Relaxed structures: Ccce AuSn4(010) on C2/c BiO2(11-1)

2 cells of AuSn4(010) on 2 of BiO2(11-1), with [100] along [1-10]; the film is strained by +4.6% and +0.4% in the plane and −2.7% along its normal. The learned potential PET-MAD placed the film on the substrate, for up to three pairs of terminations. DFT then relaxed up to 6 Å on each side of the interface, with the rest of the substrate held and the rest of the film rigid, and the same atoms of each slab alone.

The interface (8 Au, 40 Bi, 80 O and 32 Sn atoms), relaxed in r2SCAN+rVV10:
160
Lattice="6.6965 0 0 0.5475 13.3417 0 0 0 44.8" pbc="T T F"
O 3.958 3.484 7.294
O 0.883 10.155 7.294
Bi 6.08 3.845 7.481
Bi 3.005 10.516 7.481
O 6.036 5.941 7.692
O 2.962 12.612 7.692
O 1.191 3.727 9.047
O 4.813 10.397 9.047
Bi 3.251 3.611 9.213
O 3.41 5.747 9.152
Bi 6.873 10.282 9.213
O 7.032 12.418 9.152
Bi 1.599 0.109 9.364
Bi 5.221 6.78 9.364
O 5.392 3.583 9.474
O 2.317 10.254 9.474
O 3.152 1.493 9.568
O 6.774 8.164 9.568
O 0.214 1.305 10.329
O 3.836 7.976 10.329
O 5.926 5.838 11.032
O 2.852 12.509 11.032
Bi 0.166 3.35 11.083
Bi 3.788 10.021 11.083
Bi 5.12 0.085 11.16
Bi 2.046 6.756 11.16
O 2.899 4.09 11.269
O 6.521 10.761 11.269
O 5.043 2.141 11.884
O 1.968 8.812 11.884
O 1.921 1.859 12.661
O 5.543 8.529 12.661
O 3.353 6.521 12.917
O 6.975 13.192 12.917
Bi 3.62 3.129 13.032
Bi 5.431 6.465 13.032
Bi 0.545 9.8 13.032
Bi 2.356 13.135 13.032
O 0.812 6.409 13.146
O 4.434 13.079 13.146
O 5.322 4.383 13.389
O 2.248 11.054 13.389
O 2.2 4.149 14.162
O 5.822 10.82 14.162
O 4.249 2.13 14.785
O 1.175 8.8 14.785
Bi 2.146 6.215 14.864
Bi 5.768 12.886 14.864
O 1.361 0.376 15.046
Bi 0.39 2.961 14.968
O 4.983 7.047 15.046
Bi 4.012 9.632 14.968
O 0.335 5.027 15.67
O 3.957 11.698 15.67
O 3.91 4.793 16.443
O 0.835 11.464 16.443
O 1.724 2.768 16.685
O 5.346 9.439 16.685
Bi 3.801 2.712 16.8
Bi 5.612 6.047 16.8
Bi 0.727 9.383 16.8
Bi 2.537 12.718 16.8
O 5.878 2.655 16.914
O 2.804 9.326 16.914
O 3.692 0.63 17.157
O 0.618 7.301 17.157
O 0.571 0.396 17.93
O 4.192 7.067 17.93
Bi 0.516 2.462 18.632
O 6.242 5.047 18.553
Bi 4.138 9.133 18.632
O 3.167 11.718 18.553
Bi 2.382 5.879 18.736
Bi 6.004 12.55 18.736
O 3.353 3.294 18.814
O 6.975 9.965 18.814
O 5.402 1.274 19.438
O 2.327 7.945 19.438
O 2.28 1.04 20.211
O 5.902 7.711 20.211
Bi 5.778 5.606 20.497
O 3.716 5.686 20.453
Bi 2.7 12.292 20.544
O 0.641 12.357 20.453
Bi 3.95 2.269 20.565
O 1.129 5.38 20.608
Bi 0.938 9.02 20.558
O 4.764 12.232 20.602
O 5.661 3.537 20.924
O 2.604 10.234 20.984
O 6.057 9.955 21.614
O 2.501 3.176 21.808
O 1.591 7.907 22.207
Bi 0.479 2.098 22.303
Bi 4.619 8.36 22.301
O 4.85 1.519 22.434
Bi 2.312 5.286 22.508
O 5.575 6.288 22.489
O 2.884 13.029 22.538
Bi 5.818 11.88 22.616
O 0.58 3.97 23.455
O 3.94 4.31 23.695
O 0.896 11.113 23.713
O 4.162 10.623 23.823
O 6.055 8.571 23.974
Bi 3.769 2.136 24.189
Bi 1.526 8.732 24.159
O 0.814 1.073 24.327
Bi 5.691 5.243 24.385
O 3.67 7.78 24.399
Bi 2.54 12.197 24.384
O 4.379 0.078 25.05
O 1.131 6.69 25.002
O 5.404 2.939 25.353
Bi 4.788 9.176 25.47
Bi 0.551 2.287 25.983
O 5.409 7.003 26.721
O 0.659 9.026 26.752
Sn 0.757 7.007 26.909
Sn 4.357 0.113 27.011
O 3.249 1.845 27.119
O 6.315 0.82 27.353
Sn 0.771 10.398 28.27
Sn 4.338 6.69 28.426
Au 2.009 5.329 28.495
Sn 3.523 3.096 28.665
Sn 3.507 9.474 28.927
Sn 6.267 4.264 28.953
Au 3.695 12.207 29.045
Sn 0.685 0.319 29.146
Sn 5.763 12.572 30.949
Sn 0.507 9.389 31.209
Sn 5.867 6.096 31.333
Sn 3.544 1.71 31.372
Sn 0.271 2.697 31.388
Sn 2.425 4.963 31.41
Sn 2.664 11.575 31.549
Sn 3.861 8.353 31.555
Au 1.28 0.569 32.881
Au 4.766 3.907 32.939
Au 1.554 7.24 32.881
Au 5.04 10.578 32.939
Sn 5.769 1.648 34.419
Sn 2.465 2.814 34.356
Sn 0.369 5.007 34.363
Sn 3.765 6.173 34.419
Sn 6.043 8.319 34.419
Sn 2.739 9.485 34.356
Sn 0.643 11.678 34.363
Sn 4.038 12.844 34.419
Sn 6.57 2.418 37.209
Sn 2.959 5.379 37.203
Sn 6.844 9.088 37.209
Sn 3.232 12.05 37.203
Sn 2.789 2.466 37.251
Sn 6.74 5.332 37.261
Sn 3.063 9.137 37.251
Sn 7.014 12.003 37.261
Au 4.625 0.563 37.545
Au 4.899 7.234 37.545

The strained slab of Ccce AuSn4(010) alone (8 Au and 32 Sn atoms), relaxed in r2SCAN+rVV10:
40
Lattice="6.6965 0 0 0.5475 13.3417 0 0 0 22.4" pbc="T T F"
Au 1.139 3.933 6.526
Au 1.412 10.604 6.526
Sn 2.972 2.039 6.847
Sn 6.003 5.827 6.848
Sn 3.245 8.71 6.847
Sn 6.276 12.498 6.848
Sn 5.899 2.079 6.945
Sn 3.076 5.787 6.944
Sn 6.172 8.75 6.945
Sn 3.349 12.458 6.944
Sn 3.299 1.702 9.737
Sn 6.685 2.853 9.736
Sn 2.288 5.025 9.737
Sn 5.674 6.175 9.736
Sn 3.573 8.373 9.737
Sn 6.959 9.524 9.736
Sn 2.561 11.696 9.737
Sn 5.947 12.846 9.736
Au 1 0.602 11.18
Au 4.486 3.94 11.239
Au 1.274 7.273 11.18
Au 4.76 10.611 11.239
Sn 5.489 1.681 12.719
Sn 2.185 2.847 12.656
Sn 6.786 5.039 12.662
Sn 3.485 6.206 12.719
Sn 5.763 8.351 12.719
Sn 2.459 9.518 12.656
Sn 7.06 11.71 12.662
Sn 3.759 12.877 12.719
Sn 6.29 2.45 15.509
Sn 2.679 5.411 15.502
Sn 6.564 9.121 15.509
Sn 2.953 12.082 15.502
Sn 2.509 2.499 15.551
Sn 6.461 5.364 15.561
Sn 2.783 9.17 15.551
Sn 6.734 12.035 15.561
Au 4.345 0.595 15.845
Au 4.619 7.266 15.845
